Relaxed surfaces of AsS2 (C2/m)

Miller indices refer to the conventional cell with roughly a = 14.9 Å, b = 3.7 Å, c = 11.4 Å, beta = 125.3°. A slab's termination, or an adsorbate's site, needn't be the most stable one. Unless it was free, the lattice is the bulk crystal's, which may come from another functional.

A (31-2) slab (20 As and 40 S atoms), relaxed in r2SCAN+rVV10 with the first 16 atoms held:
60
Lattice="9.2538 0 0 0.3741 9.5742 0 0 0 27.1679" pbc="T T F"
S 2.546 7.826 11.323
S 5.702 8.599 11.546
S 5.03 5.516 12.728
S 8.185 6.289 12.951
S 3.353 2.593 13.174
S 0.243 3.415 13.333
As 2.594 6.167 13.368
As 1.11 1.317 13.542
As 7.025 2.595 13.626
S 7.892 0.497 13.835
As 5.915 7.319 13.8
S 4.782 1.319 13.994
S 0.324 7.197 14.217
S 3.479 7.97 14.44
S 2.807 4.887 15.622
S 5.963 5.66 15.845
S 9.457 6.896 6.901
S 3.313 7.584 7.203
S 7.749 3.942 7.384
S 4.712 4.691 7.528
As 7.336 7.312 7.717
As 5.83 2.783 7.893
As 2.549 4.018 8.017
S 3.026 1.831 8.068
As 1.359 8.382 8.098
S 9.059 2.606 8.227
S 4.551 8.522 8.554
S 7.819 9.24 8.735
S 7.328 6.225 9.772
S 1.274 6.943 9.96
S 5.735 3.249 10.189
S 2.548 4.049 10.355
As 4.637 6.969 10.363
As 3.186 1.857 10.482
As 9.104 3.152 10.546
S 0.898 1.157 10.87
As 7.959 8.113 10.886
S 7.05 1.948 11.109
S 1.085 1.964 16.059
S 7.237 2.755 16.298
As 0.55 5.373 16.282
As 8.284 0.76 16.622
As 4.949 2.054 16.686
As 3.873 6.518 16.805
S 5.961 9.437 16.813
S 2.4 0.662 16.979
S 7.235 6.543 17.208
S 1.181 7.261 17.396
S 0.69 4.246 18.432
S 3.958 4.964 18.614
S 8.33 1.306 18.941
S 5.109 2.081 19.1
As 7.151 5.104 19.07
As 5.96 9.468 19.151
As 2.305 1.129 19.275
As 1.173 6.174 19.451
S 3.797 8.795 19.64
S 0.76 9.544 19.784
S 5.197 5.903 19.965
S 8.306 6.59 20.267

A (001) slab (8 As and 16 S atoms), relaxed in r2SCAN+rVV10 with the first 12 atoms held:
24
Lattice="3.7026 0 0 -1.8513 7.4018 0 0 0 30.6667" pbc="T T F"
S 0 6.633 11.627
As 0 0.931 12.365
S 1.851 4.133 12.463
S 1.851 2.347 13.534
As 0 5.549 13.632
S 1.851 7.249 14.371
S 0 3.054 16.296
As 1.851 1.398 17.068
S 1.851 5.61 17.099
As 0 4.161 18.285
S 1.851 7.351 18.255
S 1.851 2.505 19.058
S 1.855 4.046 6.852
S 0.002 6.717 7.629
As 0.004 2.431 7.729
As 1.854 5.244 8.75
S 1.856 0.963 8.88
S 0.002 3.606 9.619
S 1.846 5.738 21.085
S -0.003 3.133 21.881
As 1.846 0 21.963
As 1.847 4.575 22.997
S -0.006 1.462 23.097
S -0.004 6.221 23.855

A (11-5) slab (28 As and 56 S atoms), relaxed in r2SCAN+rVV10 with the first 48 atoms held:
84
Lattice="7.6298 0 0 3.149 18.8701 0 0 0 30.0507" pbc="T T F"
S 9.377 11.175 12.249
S 6.709 18.493 12.175
As 2.703 8.721 12.283
S 7.482 3.032 12.425
S 4.676 12.594 12.363
As 5.383 1.464 12.47
S 8.685 15.992 12.639
As 3.154 17.56 12.595
S 3.861 6.43 12.702
S 6.79 7.849 12.816
As 5.834 10.302 12.782
S 1.828 0.53 12.89
S 8.479 8.055 14.029
S 5.811 15.374 13.956
As 1.805 5.602 14.064
S 3.778 9.474 14.144
S 9.732 18.782 14.206
As 7.634 17.215 14.251
S 7.787 12.872 14.42
As 9.885 14.44 14.376
S 2.963 3.31 14.483
S 5.892 4.729 14.597
As 4.935 7.183 14.563
S 4.078 16.281 14.671
S 4.913 12.254 15.737
As 0.907 2.482 15.844
S 7.58 4.936 15.81
S 2.879 6.355 15.925
As 6.735 14.095 16.031
S 8.834 15.663 15.987
S 6.888 9.753 16.201
As 8.987 11.321 16.157
S 2.064 0.191 16.263
As 4.037 4.063 16.344
S 4.993 1.61 16.378
S 3.18 13.162 16.452
S 4.014 9.135 17.517
S 6.682 1.816 17.591
As 3.157 18.233 17.625
S 1.981 3.236 17.706
As 5.837 10.976 17.812
S 7.935 12.544 17.768
As 8.088 8.201 17.938
S 5.99 6.634 17.982
S 4.315 15.941 18.044
As 3.138 0.944 18.125
S 2.281 10.042 18.233
S 7.244 17.361 18.159
As 5.368 17.94 7.132
S 6.692 16.071 7.159
S 9.68 17.199 7.378
S 3.562 0.093 8.552
S 3.651 17.494 8.69
As 4.468 14.783 8.89
As 7.942 16.945 8.88
S 5.675 12.727 9.069
S 7.466 3.497 9.189
S 8.629 14.015 9.163
S 2.631 14.302 10.413
S 4.448 2.791 10.457
S 5.648 15.633 10.546
As 3.535 11.792 10.66
As 1.074 1.989 10.759
As 6.306 4.308 10.814
As 6.876 13.536 10.81
S 6.439 0.265 10.898
S 4.733 9.564 10.944
S 7.728 10.861 11.035
S 2.724 3.694 11.135
S 3.158 5.877 19.325
S 8.91 17.745 19.32
S 1.096 0.037 19.526
S 7.015 9.372 19.534
As 5.01 7.793 19.632
As 5.449 16.851 19.622
As 7.323 5.285 19.853
S 5.026 3.348 19.963
S 1.502 6.857 20.061
S 2.089 2.9 21.173
S 6.145 6.418 21.337
As 3.782 4.456 21.516
As 6.279 2.314 21.605
S 8.1 3.972 21.894
S 5.015 3.036 23.187

A (11-5) slab (28 As and 56 S atoms), relaxed in r2SCAN+rVV10 with the first 34 atoms held:
84
Lattice="7.6298 0 0 3.149 18.8701 0 0 0 26.221" pbc="T T F"
S 2.399 12.719 10.546
As 4.497 14.287 10.502
S 5.204 3.157 10.608
S 8.133 4.576 10.723
S 6.32 16.128 10.797
S 2.192 4.782 11.936
S 7.154 12.101 11.863
As 3.148 2.329 11.97
S 5.121 6.202 12.051
S 3.446 15.51 12.113
As 8.977 13.942 12.157
S 9.13 9.599 12.327
As 3.599 11.167 12.283
S 4.306 0.037 12.389
S 7.235 1.457 12.504
As 6.278 3.91 12.47
S 5.421 13.008 12.578
S 6.256 8.981 13.643
S 1.294 1.663 13.717
S 4.222 3.082 13.832
As 5.399 18.08 13.751
As 8.079 10.822 13.938
S 2.547 12.39 13.894
S 8.232 6.48 14.108
As 2.7 8.048 14.064
S 6.556 15.788 14.17
As 5.38 0.79 14.251
S 9.485 17.207 14.285
S 4.523 9.889 14.358
S 5.357 5.862 15.424
S 3.544 17.414 15.498
S 6.473 18.833 15.612
As 7.18 7.703 15.719
S 1.649 9.271 15.675
S 9.047 11.478 6.039
As 7.733 13.256 6.498
S 6.885 9.186 6.755
S 1.157 0.032 6.889
As 3.857 1.873 7.031
S 5.503 3.136 7.127
S 2.273 13.115 7.062
S 8.836 17.811 8.005
As 5.253 8.336 8.131
S 6.51 12.388 8.157
As 7.713 10.43 8.432
As 5.434 17.581 8.449
As 0.557 1.448 8.531
S 2.358 2.858 8.482
S 6.193 6.269 8.689
S 3.34 15.642 8.683
S 4.248 0.133 8.833
S 1.562 7.483 8.94
S 6.03 9.542 9.863
S 7.955 15.15 10.048
As 9.699 16.88 10.01
S 4.417 18.716 10.124
As 3.94 5.544 10.319
S 3.087 7.788 10.295
As 7.505 6.929 10.426
As 4.172 15.061 15.795
S 8.59 14.201 15.926
As 7.737 16.446 15.902
S 7.261 3.273 16.097
As 1.978 5.11 16.211
S 3.722 6.84 16.173
S 5.647 12.447 16.358
S 2.486 14.507 17.281
S 4.28 2.986 17.388
S 8.338 6.348 17.538
S 5.484 15.72 17.532
S 6.17 0.261 17.739
As 0.341 1.671 17.69
As 6.244 4.409 17.772
As 3.965 11.559 17.789
S 5.168 9.602 18.064
As 6.424 13.654 18.09
S 2.842 4.178 18.216
S 6.175 18.853 19.094
As 4.672 1.247 19.19
S 1.774 8.874 19.159
S 7.371 3.087 19.332
S 4.792 12.803 19.466
As 3.944 8.734 19.723
S 2.63 10.512 20.182

A (001) slab (12 As and 24 S atoms), relaxed in r2SCAN+rVV10 with the first 14 atoms held:
36
Lattice="3.7026 0 0 -1.8513 7.4018 0 0 0 40.0224" pbc="T T F"
S 1.851 7.249 14.371
S 0 3.054 16.296
As 1.851 1.398 17.068
S 1.851 5.61 17.099
As 0 4.161 18.285
S 1.851 7.351 18.255
S 1.851 2.505 19.058
S 1.851 5.711 20.982
As 1.851 0.01 21.721
S 0 3.212 21.819
S 0 1.426 22.89
As 1.851 4.628 22.988
S 0 6.328 23.727
S 1.851 2.132 25.651
S 1.862 4.065 6.868
S 0.006 6.735 7.645
As 0.007 2.448 7.744
As 1.861 5.262 8.766
S 1.863 0.982 8.896
S 0.006 3.623 9.634
S -0.003 6.645 11.651
As -0.004 0.932 12.398
S 1.853 4.126 12.484
S 1.847 2.359 13.536
As -0.002 5.555 13.621
As 0 0.482 26.436
S -0.005 4.704 26.461
As 1.849 3.24 27.608
S 0.001 6.426 27.599
S -0.003 1.597 28.386
S -0.01 4.801 30.43
S 1.845 2.193 31.225
As 1.842 6.464 31.309
As -0.008 3.636 32.34
S 1.84 0.525 32.444
S 1.844 5.282 33.2
